Relaxed structures from a DFT study of the asymmetric 67° grain boundary (-1 3 -1)/(-2 0 1) in C54 TiSi2

They can include metastable forms and reference structures, such as a clean host or a free molecule. Learned potentials proposed many of the starting structures, and made any amorphous part.

A form of the boundary (108 Si and 54 Ti atoms), relaxed in r2SCAN:
162
Lattice="8.2465 0 0.0076 -4.1171 8.8487 -0.01 -1.9879 0.4039 31.1341" pbc="T T T"
Si -1.388 3.404 0.304
Si 1.394 3.392 0.255
Ti 4.125 3.392 0.273
Ti -2.057 7.82 0.301
Si 0.68 7.839 0.326
Si 3.455 7.814 0.259
Si -0.644 1.656 1.941
Ti 2.094 1.662 1.985
Si 4.816 1.661 2.016
Si 1.394 6.089 1.998
Ti 4.133 6.107 2.019
Si -1.389 6.104 2.051
Si 5.514 4.042 2.523
Ti 0.003 4.045 2.578
Si 2.733 4.054 2.595
Si -0.648 8.437 2.562
Ti 2.102 8.449 2.577
Si -3.411 8.476 2.604
Si 3.492 2.302 4.196
Ti 6.234 2.324 4.221
Si 0.732 2.287 4.268
Si -2.753 6.746 4.329
Ti 0.002 6.745 4.387
Si 2.709 6.763 4.402
Si 7.621 0.216 4.751
Si 4.863 0.263 4.816
Si -1.436 4.723 4.828
Si 1.394 4.699 4.844
Ti 4.103 4.726 4.905
Ti 2.11 0.216 4.953
Ti 2.13 2.959 6.447
Si -0.653 3.064 6.41
Si 4.858 2.988 6.456
Si 1.497 7.291 6.634
Si 0.522 1.08 6.849
Ti 4.162 7.417 6.763
Si 3.699 0.934 6.856
Ti 6.239 0.918 6.942
Si -1.466 7.349 6.968
Si -2.76 5.25 7.359
Si 2.758 5.241 7.544
Ti 0.048 5.299 7.549
Si 3.446 3.027 8.623
Ti 6.257 3.155 8.624
Si 0.749 3.039 8.712
Ti 2.099 0.643 8.801
Si -0.548 0.66 9.025
Si 4.848 0.868 9.003
Ti 2.106 7.373 9.296
Si -0.542 7.279 9.35
Si -3.409 7.409 9.43
Si -1.261 5.037 10.039
Si 1.45 5.008 10.027
Ti 4.198 5.027 9.998
Si -0.699 2.574 10.762
Si 4.924 2.628 10.788
Ti 2.144 2.709 10.838
Ti 4.12 0.224 11.265
Si 6.792 0.196 11.318
Si 1.43 0.369 11.359
Ti -2.007 6.799 11.71
Si 0.792 6.746 11.766
Si 3.477 6.747 11.766
Si -2.697 4.418 12.412
Ti 0.078 4.395 12.386
Si 2.865 4.424 12.427
Si 3.445 1.994 13.027
Ti 6.234 2.017 13.031
Si 0.773 2.038 13.052
Ti -4.097 8.497 13.5
Si -1.309 8.472 13.555
Si 1.344 8.49 13.555
Si -3.35 6.139 14.114
Si -0.671 6.111 14.107
Ti 2.112 6.13 14.109
Si -1.275 3.756 14.718
Si 1.421 3.757 14.734
Ti 4.196 3.751 14.719
Si -0.661 1.37 15.293
Ti 2.128 1.377 15.305
Si 4.909 1.375 15.305
Si -2.739 7.856 15.831
Ti 0.042 7.853 15.831
Si 2.831 7.86 15.843
Ti -2.025 5.479 16.417
Si 0.75 5.474 16.402
Si 3.446 5.475 16.418
Ti 0.058 3.101 17.027
Si 2.841 3.119 17.029
Si 5.52 3.091 17.023
Si 0.826 0.741 17.581
Ti 6.267 0.733 17.636
Si 3.479 0.759 17.581
Ti -4.064 7.214 18.106
Si -1.275 7.236 18.109
Si 1.397 7.193 18.084
Si -0.695 4.807 18.709
Ti 2.093 4.836 18.75
Si 4.867 4.813 18.724
Ti 4.177 2.432 19.426
Si -1.307 2.484 19.37
Si 1.378 2.485 19.37
Si 0.74 8.861 19.777
Si -4.621 9.034 19.818
Ti -1.95 9.006 19.871
Ti 0.026 6.521 20.298
Si -2.754 6.603 20.348
Si 2.869 6.657 20.374
Ti -2.028 4.204 21.139
Si 0.72 4.222 21.11
Si 3.432 4.194 21.097
Si 5.579 1.822 21.706
Ti 0.065 1.858 21.84
Si 2.712 1.952 21.786
Si -2.677 8.362 22.133
Si 2.719 8.57 22.111
Ti 0.072 8.587 22.335
Si 1.421 6.192 22.424
Ti -4.087 6.076 22.512
Si -1.276 6.203 22.513
Ti 2.122 3.931 23.587
Si -0.588 3.989 23.592
Si 4.93 3.981 23.777
Si 3.636 1.881 24.168
Ti -4.069 8.312 24.194
Si 1.648 8.15 24.287
Si -1.528 8.296 24.28
Ti -1.992 1.813 24.374
Si 0.673 1.94 24.503
Si -2.687 6.243 24.681
Si 2.824 6.166 24.726
Ti 0.04 6.272 24.69
Ti -1.933 4.505 26.231
Ti 0.06 9.015 26.183
Si 0.777 4.532 26.292
Si 3.607 4.507 26.308
Si -2.693 8.968 26.321
Si -5.451 9.015 26.386
Si -0.539 2.468 26.734
Ti 2.168 2.486 26.749
Si 4.924 2.485 26.807
Ti -4.064 6.907 26.915
Si -1.322 6.929 26.94
Si 1.438 6.943 26.868
Si 5.582 0.755 28.532
Si -0.563 5.177 28.542
Ti 0.068 0.782 28.559
Si 2.818 0.794 28.574
Si -3.343 5.189 28.613
Ti 2.167 5.186 28.558
Ti -1.963 3.124 29.117
Si 0.777 3.141 29.139
Si 3.559 3.127 29.085
Si -2.646 7.569 29.12
Ti 0.076 7.569 29.151
Si 2.815 7.575 29.195
Si 1.491 1.392 30.81
Ti 4.228 1.41 30.835
Si 3.558 5.827 30.832
Si -1.284 1.417 30.878
Ti -1.955 5.839 30.863
Si 0.776 5.838 30.882

A form of the boundary (108 Si and 54 Ti atoms), relaxed in r2SCAN:
162
Lattice="8.2465 0 0.0017 -4.1171 8.8487 0.0094 -2.0737 -0.0589 31.1635" pbc="T T T"
Si 5.517 3.392 0.249
Ti 0.002 3.396 0.282
Si 2.731 3.407 0.311
Si -3.447 7.838 0.335
Si -0.67 7.817 0.262
Ti 2.063 7.821 0.31
Si 3.483 1.653 1.93
Si 0.7 1.654 2.004
Ti 6.225 1.663 1.972
Si -2.732 6.088 2
Ti 0.006 6.108 2.022
Si 2.727 6.107 2.069
Si 1.389 4.041 2.535
Si 3.483 8.438 2.55
Ti 4.122 4.048 2.585
Si -1.393 4.059 2.595
Ti -2.017 8.445 2.57
Si 0.707 8.484 2.6
Si -0.627 2.307 4.17
Ti 2.143 2.301 4.211
Si 4.863 2.277 4.228
Si 1.362 6.734 4.316
Ti 4.117 6.731 4.368
Si -1.417 6.757 4.408
Si 3.496 0.207 4.787
Si 0.731 0.256 4.847
Ti 6.236 0.236 4.918
Si 5.506 4.687 4.863
Ti -0.035 4.73 5.011
Si 2.65 4.737 5.001
Si 0.825 2.842 6.225
Si 3.595 2.961 6.325
Ti 6.273 2.892 6.432
Si -2.734 7.319 6.56
Si 2.669 7.318 6.761
Ti -0.007 7.436 6.774
Si 4.721 1.005 6.925
Si -0.451 0.822 6.968
Ti 2.11 0.907 6.994
Ti 4.133 5.217 7.403
Si -1.368 5.175 7.514
Si 1.386 5.273 7.479
Ti 0.022 2.927 8.506
Si 2.664 2.882 8.548
Si 5.515 3.119 8.721
Ti 6.212 0.582 8.963
Si 3.517 0.427 9.078
Ti -2.091 7.073 9.117
Si 3.397 7.069 9.142
Si 0.647 0.41 9.226
Si 0.775 7.11 9.363
Ti 2.004 4.849 10.04
Si -0.712 4.876 10
Si 4.666 5.003 10.101
Si -1.296 2.421 10.728
Si 1.316 2.441 10.749
Ti 4.125 2.446 10.707
Si 4.921 0.033 11.25
Si -0.696 0.053 11.306
Ti 2.136 0.127 11.348
Ti -0.012 6.544 11.804
Si 2.722 6.525 11.844
Si -2.698 6.627 11.811
Ti -2.104 4.21 12.384
Si 0.707 4.202 12.416
Si 3.372 4.182 12.416
Ti -0.01 1.837 13.021
Si 2.779 1.834 13.035
Si 5.462 1.818 13.004
Si -3.387 8.309 13.572
Si -0.703 8.268 13.58
Ti 2.084 8.287 13.566
Si -1.337 5.908 14.132
Si 1.337 5.925 14.136
Ti 4.133 5.924 14.1
Si -0.729 3.56 14.726
Ti 2.047 3.553 14.728
Si 4.833 3.554 14.728
Si -1.342 1.188 15.299
Si 1.334 1.176 15.307
Ti 4.117 1.178 15.302
Ti -2.055 7.648 15.862
Si 3.404 7.638 15.865
Si 0.728 7.65 15.857
Si -2.771 5.272 16.436
Ti 0.015 5.273 16.436
Si 2.792 5.265 16.438
Si 0.726 2.901 17.028
Si 3.399 2.918 17.032
Ti -2.071 2.902 17.064
Ti -0.022 0.538 17.598
Si 5.449 0.517 17.592
Si 2.766 0.557 17.584
Si -0.717 6.992 18.129
Ti 2.072 6.989 18.143
Si -3.4 7.008 18.16
Si -1.309 4.644 18.748
Si 1.355 4.624 18.748
Ti 4.166 4.616 18.78
Si -0.66 2.301 19.32
Si 4.761 2.199 19.353
Ti 2.074 2.282 19.36
Ti -0.074 8.699 19.816
Si -2.859 8.793 19.914
Si 2.759 8.773 19.858
Si 0.746 6.385 20.415
Si 3.358 6.405 20.436
Ti -2.063 6.38 20.457
Si -2.604 3.823 21.063
Ti 0.058 3.977 21.124
Si 2.774 3.95 21.164
Si 1.288 1.716 21.8
Si 1.416 8.416 21.938
Si -1.335 1.757 22.022
Ti 4.154 1.753 22.047
Si -1.454 8.399 22.086
Ti -4.15 8.244 22.201
Si -3.453 5.707 22.443
Si -0.602 5.944 22.616
Ti 2.04 5.899 22.658
Si 3.43 3.65 23.65
Si 0.677 3.553 23.685
Ti -2.07 3.609 23.761
Si -2.659 7.821 24.239
Ti -0.048 7.919 24.169
Si 2.513 8.004 24.195
Ti 2.069 1.389 24.39
Si -0.606 1.507 24.403
Si 4.796 1.507 24.604
Ti -4.211 5.933 24.732
Si -1.533 5.865 24.839
Si 1.238 5.984 24.939
Si -0.588 4.089 26.163
Ti 2.097 4.096 26.153
Ti -4.173 8.59 26.246
Si -3.444 4.139 26.301
Si 1.332 8.57 26.317
Si -1.434 8.619 26.377
Ti -2.055 2.095 26.796
Si 0.7 2.091 26.848
Si 3.479 2.069 26.756
Si -2.801 6.549 26.936
Ti -0.081 6.525 26.953
Si 2.689 6.519 26.994
Si 1.355 0.342 28.564
Si -1.421 0.388 28.614
Ti 4.079 0.381 28.594
Ti -2.06 4.778 28.578
Si 0.673 4.785 28.629
Si 3.455 4.767 28.569
Si -0.665 2.719 29.095
Ti 2.056 2.718 29.142
Si 4.794 2.738 29.164
Ti -4.163 7.163 29.192
Si -1.421 7.173 29.234
Si 1.362 7.172 29.16
Si 5.509 0.988 30.829
Ti -0.001 1.004 30.854
Si 2.732 1.009 30.902
Si -3.454 5.434 30.915
Si -0.669 5.419 30.853
Ti 2.06 5.43 30.882

A form of the boundary (112 Si and 56 Ti atoms), relaxed in r2SCAN:
168
Lattice="8.2465 0 -0.0013 -4.1171 8.8487 0.0062 1.9357 0.9851 32.4745" pbc="T T T"
Si 1.4 1.327 0.789
Ti 4.145 1.334 0.81
Si 6.877 1.344 0.849
Ti -2.062 5.781 0.889
Si 0.668 5.788 0.931
Si 3.451 5.773 0.857
Si -0.666 3.715 1.389
Ti 2.062 3.719 1.413
Si 4.796 3.72 1.434
Si 1.41 8.139 1.432
Ti 4.14 8.141 1.456
Si -1.379 8.163 1.477
Si 5.565 1.958 3.022
Si 2.785 1.947 3.066
Ti 0.048 1.982 3.107
Si -0.673 6.42 3.173
Ti 2.064 6.417 3.2
Si 4.776 6.441 3.242
Si 3.455 4.369 3.671
Ti 6.176 4.382 3.744
Si -2.697 8.756 3.718
Si 0.642 4.389 3.808
Ti 0.043 8.778 3.788
Si 2.771 8.788 3.8
Si 1.558 2.528 5.154
Ti 4.196 2.57 5.248
Si 6.926 2.569 5.206
Ti -2.065 7.049 5.545
Si 3.434 6.991 5.504
Si 0.652 7.021 5.658
Si 5.606 0.524 5.903
Si 2.743 0.569 6.024
Ti 8.283 0.579 6.019
Si -0.716 4.902 6.167
Si 4.78 4.906 6.23
Ti 2.064 4.829 6.261
Si 0.544 2.735 7.297
Si 3.463 2.493 7.568
Ti 6.118 2.487 7.581
Ti 2.063 7.959 7.836
Si -0.698 7.826 7.9
Si 4.794 7.84 7.922
Si 0.597 5.692 8.305
Ti 6.17 5.632 8.388
Si 3.479 5.804 8.351
Si -0.579 3.739 9.242
Ti 2.022 3.678 9.175
Si 4.642 3.701 9.186
Ti 8.247 1.19 9.429
Si 5.425 1.04 9.553
Si 2.688 1.24 9.568
Si 0.672 7.586 10.125
Si 3.332 7.668 10.154
Ti -2.127 7.791 10.223
Si 1.385 5.328 10.897
Ti 4.045 5.366 10.875
Si -1.526 5.455 10.958
Si 0.659 2.939 11.343
Ti 6.121 2.975 11.253
Si 3.323 2.961 11.361
Ti 4.085 0.585 11.824
Si 6.862 0.598 11.843
Si 1.292 0.607 11.929
Ti 2.031 7.096 12.519
Si 4.808 7.089 12.534
Si -0.738 7.119 12.565
Ti -0.067 4.712 13.052
Si 2.743 4.702 13.117
Si 5.389 4.683 13.095
Si 4.779 2.309 13.626
Si 7.438 2.341 13.626
Ti 1.985 2.327 13.657
Si -1.422 8.818 14.242
Si 1.287 8.81 14.22
Ti 4.057 8.823 14.215
Si 0.671 6.424 14.811
Si 3.348 6.44 14.825
Ti 6.131 6.439 14.807
Si 1.279 4.058 15.382
Ti 4.066 4.051 15.372
Si 6.846 4.063 15.374
Si 0.65 1.688 15.947
Si 3.343 1.686 15.945
Ti 6.115 1.69 15.936
Ti -0.055 8.164 16.538
Si 2.717 8.168 16.529
Si 5.409 8.166 16.527
Si -0.787 5.791 17.1
Ti 1.994 5.803 17.102
Si 4.781 5.796 17.093
Si 2.712 3.414 17.649
Ti -0.071 3.415 17.667
Si 5.389 3.43 17.664
Si 7.482 1.036 18.232
Ti 2.002 1.031 18.259
Si 4.773 1.044 18.254
Si -1.378 7.513 18.848
Si 1.281 7.545 18.848
Ti 4.075 7.527 18.817
Ti 6.127 5.142 19.422
Si 0.671 5.171 19.379
Si 3.317 5.152 19.358
Si 6.797 2.735 19.909
Si 1.252 2.765 19.941
Ti 4.029 2.758 19.955
Si 4.768 9.247 20.546
Si -0.802 9.256 20.632
Ti 1.975 9.269 20.65
Si 2.737 6.893 21.113
Si 5.401 6.915 21.131
Ti -0.061 6.879 21.221
Si 7.586 4.399 21.517
Ti 2.015 4.488 21.599
Si 4.675 4.526 21.578
Ti 8.187 2.063 22.251
Si 2.728 2.186 22.32
Si 5.388 2.268 22.349
Si 3.372 8.614 22.906
Si 0.635 8.814 22.922
Ti -2.187 8.664 23.045
Si 6.639 6.115 23.232
Si 1.418 6.153 23.289
Ti 4.038 6.176 23.299
Si 2.581 4.05 24.123
Ti -0.11 4.222 24.087
Si 5.463 4.162 24.169
Ti 3.997 1.895 24.638
Si 1.266 2.014 24.552
Si 6.758 2.028 24.574
Ti -0.058 7.367 24.893
Si 2.597 7.361 24.906
Si 5.516 7.119 25.177
Si 1.28 4.948 26.245
Ti 3.996 5.025 26.213
Si 6.776 4.952 26.308
Ti -2.223 9.275 26.455
Si 3.317 9.285 26.45
Si 0.453 9.33 26.572
Si 5.408 2.833 26.816
Ti 8.125 2.805 26.929
Si 2.626 2.863 26.97
Ti 1.863 7.284 27.226
Si -0.866 7.285 27.269
Si 4.502 7.326 27.32
Si 3.289 1.066 28.674
Ti 6.017 1.076 28.686
Ti -0.116 5.472 28.73
Si 5.418 5.465 28.666
Si 8.757 1.098 28.756
Si 2.605 5.485 28.804
Si 1.284 3.413 29.233
Ti 3.996 3.437 29.274
Si 6.733 3.434 29.301
Si 3.275 7.907 29.408
Ti 6.011 7.872 29.367
Si 0.494 7.896 29.452
Ti 1.92 1.713 31.018
Si 4.65 1.715 31.043
Si 7.439 1.691 30.997
Si 1.264 6.134 31.04
Ti 3.998 6.135 31.061
Si 6.726 6.139 31.085
Si 5.392 4.066 31.544
Si 2.609 4.081 31.617
Ti 8.122 4.072 31.586
Si -0.817 8.51 31.625
Ti 1.915 8.52 31.665
Si 4.66 8.527 31.685

A form of the boundary (116 Si and 58 Ti atoms), relaxed in r2SCAN:
174
Lattice="8.2465 0 0.0038 -4.1171 8.8487 0.0041 1.9956 0.7338 33.596" pbc="T T T"
Si 1.389 1.344 0.843
Si 3.467 5.758 0.813
Ti 4.122 1.353 0.876
Si 6.855 1.356 0.891
Ti -2.047 5.768 0.854
Si 0.683 5.776 0.878
Si -0.662 3.706 1.408
Ti 2.074 3.718 1.445
Si 1.398 8.14 1.398
Ti 4.129 8.141 1.431
Si 4.808 3.732 1.468
Si -1.386 8.151 1.455
Si 5.514 1.987 3.15
Si -0.633 6.394 3.084
Ti 2.108 6.404 3.108
Ti 0.006 1.992 3.17
Si 2.728 2.007 3.204
Si 4.835 6.403 3.164
Si 3.484 4.338 3.697
Ti 6.231 4.344 3.736
Si -2.718 8.783 3.691
Ti 0.004 8.789 3.726
Si 2.739 8.788 3.737
Si 0.715 4.368 3.752
Si 3.509 7.034 5.329
Si 0.744 7.025 5.393
Ti -2.004 7.054 5.387
Si 1.372 2.624 5.476
Ti 4.123 2.643 5.507
Si 6.84 2.666 5.569
Si -0.587 4.974 5.93
Si 2.701 0.605 6.032
Si 5.5 0.615 5.964
Si 4.844 5.014 6
Ti 8.218 0.599 6.088
Ti 2.13 4.967 6.063
Ti 2.166 7.748 7.532
Si 4.843 7.661 7.648
Si -0.605 7.771 7.588
Si 5.609 3.191 7.794
Si 2.675 3.185 7.897
Ti 0.013 3.292 7.913
Ti -1.971 5.639 8.11
Si 0.74 5.764 8.074
Si 3.604 5.586 8.196
Si 1.35 1.149 8.534
Ti 4.133 1.231 8.697
Si 6.873 1.16 8.692
Si 0.76 7.819 9.744
Si 3.348 7.805 9.775
Ti -2.013 7.906 9.802
Si 2.502 5.387 10.323
Ti -0.147 5.535 10.342
Si 5.377 5.564 10.405
Ti 6.236 3.149 10.536
Si 3.538 3.088 10.607
Si 0.696 3.238 10.696
Ti 8.294 0.839 11.225
Si 2.812 0.841 11.289
Si 5.539 0.8 11.261
Si -0.777 7.276 12.024
Ti 2.045 7.276 11.98
Si 4.808 7.296 12
Si 1.243 4.917 12.549
Ti 4.043 4.867 12.46
Si 6.833 4.856 12.518
Ti 2.059 2.54 12.978
Si 4.843 2.537 12.993
Si 7.523 2.516 13.012
Ti 0.023 9.032 13.628
Si 2.8 9.019 13.627
Si -2.753 9.038 13.661
Si 3.375 6.619 14.23
Ti -2.088 6.633 14.251
Si 0.691 6.643 14.271
Si 2.742 4.242 14.782
Ti -0.048 4.254 14.781
Si 5.416 4.254 14.773
Ti 6.158 1.883 15.328
Si 0.695 1.896 15.353
Si 3.385 1.882 15.35
Si -1.348 8.372 15.947
Ti 4.119 8.363 15.935
Si 1.342 8.364 15.951
Si -0.734 5.993 16.528
Ti 2.05 5.987 16.521
Si 4.827 5.986 16.515
Si 1.313 3.62 17.079
Ti 4.09 3.618 17.074
Si 6.874 3.612 17.067
Si 4.798 1.242 17.643
Si 7.488 1.234 17.647
Ti 2.022 1.242 17.659
Si 2.755 7.724 18.245
Si 5.446 7.709 18.241
Ti -0.017 7.722 18.267
Si 0.724 5.351 18.822
Si 3.399 5.364 18.813
Ti 6.189 5.352 18.814
Ti -0.018 2.973 19.34
Si 5.45 2.963 19.324
Si 2.766 2.986 19.365
Si 8.893 0.567 19.933
Si 3.341 0.586 19.967
Ti 6.118 0.573 19.967
Si -1.382 7.089 20.583
Si 1.298 7.068 20.602
Ti 4.082 7.065 20.617
Si 4.897 4.689 21.045
Si -0.692 4.75 21.077
Ti 2.097 4.739 21.135
Si 1.333 2.309 21.595
Ti 4.096 2.33 21.614
Si 6.918 2.329 21.571
Si 0.602 8.806 22.333
Si 3.329 8.764 22.306
Ti -2.153 8.766 22.37
Si 5.444 6.367 22.898
Si 2.603 6.517 22.987
Ti -0.095 6.456 23.058
Si 0.763 4.042 23.19
Ti 6.288 4.07 23.253
Si 3.639 4.218 23.271
Ti 8.154 1.699 23.793
Si 2.793 1.8 23.82
Si 5.381 1.787 23.851
Si -0.733 8.446 24.903
Ti 2.008 8.375 24.898
Si 4.791 8.456 25.061
Si 2.536 4.019 25.399
Si 5.401 3.842 25.521
Ti 8.112 3.966 25.484
Ti 6.127 6.313 25.681
Si 3.465 6.42 25.698
Si 0.531 6.414 25.8
Si 1.298 1.945 25.946
Si 6.746 1.834 26.006
Ti 3.974 1.857 26.063
Ti 4.01 4.639 27.531
Ti -2.077 9.007 27.507
Si 1.296 4.591 27.594
Si 0.64 8.99 27.63
Si 3.439 9 27.563
Si 6.727 4.631 27.665
Si -0.7 6.94 28.025
Ti 2.018 6.962 28.088
Si 4.769 6.981 28.118
Si 5.397 2.58 28.202
Ti 8.144 2.551 28.208
Si 2.631 2.572 28.266
Si 5.426 5.237 29.842
Si 3.401 0.817 29.858
Ti 6.136 0.816 29.868
Si 8.859 0.822 29.904
Ti -0.09 5.262 29.859
Si 2.657 5.268 29.897
Si 1.306 3.203 30.43
Si 0.626 7.618 30.445
Si 3.413 7.598 30.391
Ti 6.135 7.614 30.425
Ti 4.032 3.201 30.487
Si 6.773 3.211 30.51
Si 7.526 1.454 32.14
Si 1.332 5.874 32.127
Ti 4.067 5.888 32.15
Ti 2.012 1.464 32.163
Si 4.742 1.465 32.197
Si 6.802 5.899 32.187
Si 5.458 3.83 32.716
Ti 8.188 3.838 32.741
Si -0.715 8.249 32.703
Ti 2.019 8.253 32.719
Si 2.673 3.848 32.782
Si 4.751 8.262 32.751

A form of the boundary (112 Si and 56 Ti atoms), relaxed in r2SCAN:
168
Lattice="8.2465 0 0.0072 -4.1171 8.8487 0.003 -2.1039 -3.0794 32.2608" pbc="T T T"
Si 1.396 3.384 0.245
Si -1.385 3.406 0.306
Ti 4.128 3.393 0.274
Ti -2.058 7.82 0.291
Si 0.68 7.835 0.312
Si 3.46 7.817 0.26
Si -0.668 1.653 1.97
Ti 2.062 1.669 2.015
Si 4.793 1.673 2.032
Si -1.366 6.092 2.03
Si 1.417 6.087 1.952
Ti 4.153 6.091 1.998
Si 5.533 4.015 2.526
Ti 0.027 4.027 2.565
Si 2.76 4.048 2.587
Si -3.451 8.48 2.624
Si -0.661 8.464 2.552
Ti 2.07 8.467 2.616
Si -2.692 6.735 4.24
Si 0.67 2.309 4.336
Si 3.441 2.313 4.285
Ti 6.188 2.311 4.316
Ti 0.058 6.743 4.267
Si 2.79 6.717 4.313
Si 1.418 4.626 4.746
Si -1.338 4.694 4.827
Ti 4.203 4.661 4.846
Ti 2.062 0.265 4.878
Si 4.767 0.293 4.891
Si 7.593 0.251 4.884
Si 1.437 7.442 6.549
Si -0.674 2.941 6.584
Si -1.344 7.366 6.565
Ti 2.037 3.026 6.742
Si 2.739 5.378 6.72
Ti -4.056 7.367 6.657
Si 4.69 3.034 6.782
Si -2.536 5.243 6.96
Ti 0.049 5.287 7.038
Si 3.42 0.965 7.128
Ti 6.131 1.025 7.213
Si 0.618 0.968 7.306
Ti 0.047 8.013 8.632
Si 1.562 -0.807 8.651
Si 6.779 -0.659 8.752
Si 0.672 3.48 9.034
Ti -2.06 3.555 9.016
Ti 2.024 5.831 9.037
Si -3.598 5.729 9.093
Si 3.454 3.572 9.187
Si -0.626 5.683 9.396
Ti 2.101 1.342 9.838
Si 4.885 1.267 9.845
Si -0.646 1.382 9.791
Ti -4.125 7.724 10.73
Si 1.28 7.669 10.807
Si -1.323 7.772 10.793
Si 0.724 5.294 11.35
Si 3.335 5.335 11.296
Ti -2.163 5.408 11.319
Ti 4.164 2.974 11.726
Si 1.466 2.933 11.81
Si -1.43 3.053 11.752
Ti 6.234 0.661 12.348
Si 0.736 0.64 12.357
Si 3.458 0.659 12.403
Si -2.804 7.109 13.026
Ti -0.005 7.118 13.028
Si 2.788 7.095 13.005
Si -0.756 4.735 13.547
Ti 2.033 4.708 13.55
Si -3.431 4.689 13.565
Si 5.473 2.346 14.101
Ti 0 2.358 14.062
Si 2.797 2.36 14.11
Si -0.705 -0.009 14.698
Ti 2.074 -0.004 14.687
Si 4.859 -0.004 14.702
Ti -4.143 6.447 15.287
Si -1.359 6.457 15.294
Si 1.321 6.454 15.283
Ti -2.083 4.071 15.849
Si 0.701 4.071 15.846
Si 3.387 4.077 15.859
Si -1.333 1.717 16.406
Si 1.352 1.722 16.419
Ti 4.137 1.723 16.416
Si 0.732 -0.661 16.982
Si 3.413 -0.663 16.971
Ti 6.197 -0.653 16.978
Si -2.805 5.797 17.563
Ti -0.021 5.798 17.578
Si 2.759 5.802 17.567
Si -3.419 3.447 18.164
Si -0.743 3.433 18.155
Ti 2.054 3.436 18.203
Ti 0.021 1.085 18.715
Si 2.81 1.059 18.718
Si 5.485 1.105 18.7
Ti 2.059 -1.325 19.237
Si 4.858 -1.315 19.239
Si -0.734 -1.302 19.26
Ti -4.18 5.132 19.917
Si -1.405 5.135 19.862
Si 1.318 5.154 19.908
Si 3.484 2.74 20.513
Ti -2.11 2.819 20.539
Si 0.588 2.861 20.455
Ti 4.217 0.386 20.946
Si 1.33 0.499 20.915
Si -1.282 0.458 20.969
Si 3.377 -1.979 21.472
Si 0.774 -1.875 21.458
Ti 6.179 -1.931 21.535
Si -2.832 4.526 22.42
Ti -0.047 4.452 22.427
Si 2.7 4.411 22.474
Si 2.679 0.11 22.869
Si -1.4 2.222 23.078
Ti 0.03 -0.038 23.228
Si 5.652 0.064 23.172
Ti 4.114 2.238 23.249
Si 1.382 2.314 23.231
Si -4.725 6.452 23.513
Ti 2.007 -2.22 23.633
Si 4.609 -2.249 23.611
Si 1.435 4.825 24.959
Ti -4.077 4.768 25.052
Si -1.367 4.828 25.137
Ti 2.004 0.507 25.227
Si 4.59 0.551 25.305
Si -0.685 0.416 25.545
Si -2.636 2.759 25.483
Ti 0.017 2.767 25.523
Ti 6.11 -1.574 25.608
Si 0.617 -1.649 25.716
Si 3.398 -1.573 25.7
Si 2.728 2.852 25.681
Ti -2.149 1.132 27.419
Si 3.392 1.099 27.438
Si -5.54 5.543 27.381
Si -2.714 5.5 27.374
Ti -0.009 5.529 27.387
Si 0.636 1.167 27.519
Ti -4.134 3.482 27.949
Si 1.384 3.485 27.929
Si -0.736 -0.924 27.951
Ti 1.996 -0.95 27.997
Si 4.746 -0.941 28.025
Si -1.388 3.481 27.98
Ti -0.016 -2.673 29.649
Si 5.505 -2.687 29.641
Si 2.715 -2.671 29.713
Si -0.706 1.745 29.678
Si -3.479 1.779 29.739
Ti 2.027 1.766 29.7
Si 3.42 -0.298 30.234
Si -2.739 4.12 30.233
Ti -0.008 4.124 30.25
Ti -2.099 -0.298 30.267
Si 0.637 -0.293 30.313
Si 2.722 4.14 30.295
Si -1.406 -2.023 32.005
Si 1.373 -2.041 31.953
Ti 4.112 -2.027 31.974
Ti -2.074 2.4 31.991
Si 0.658 2.409 32.02
Si 3.439 2.387 31.959
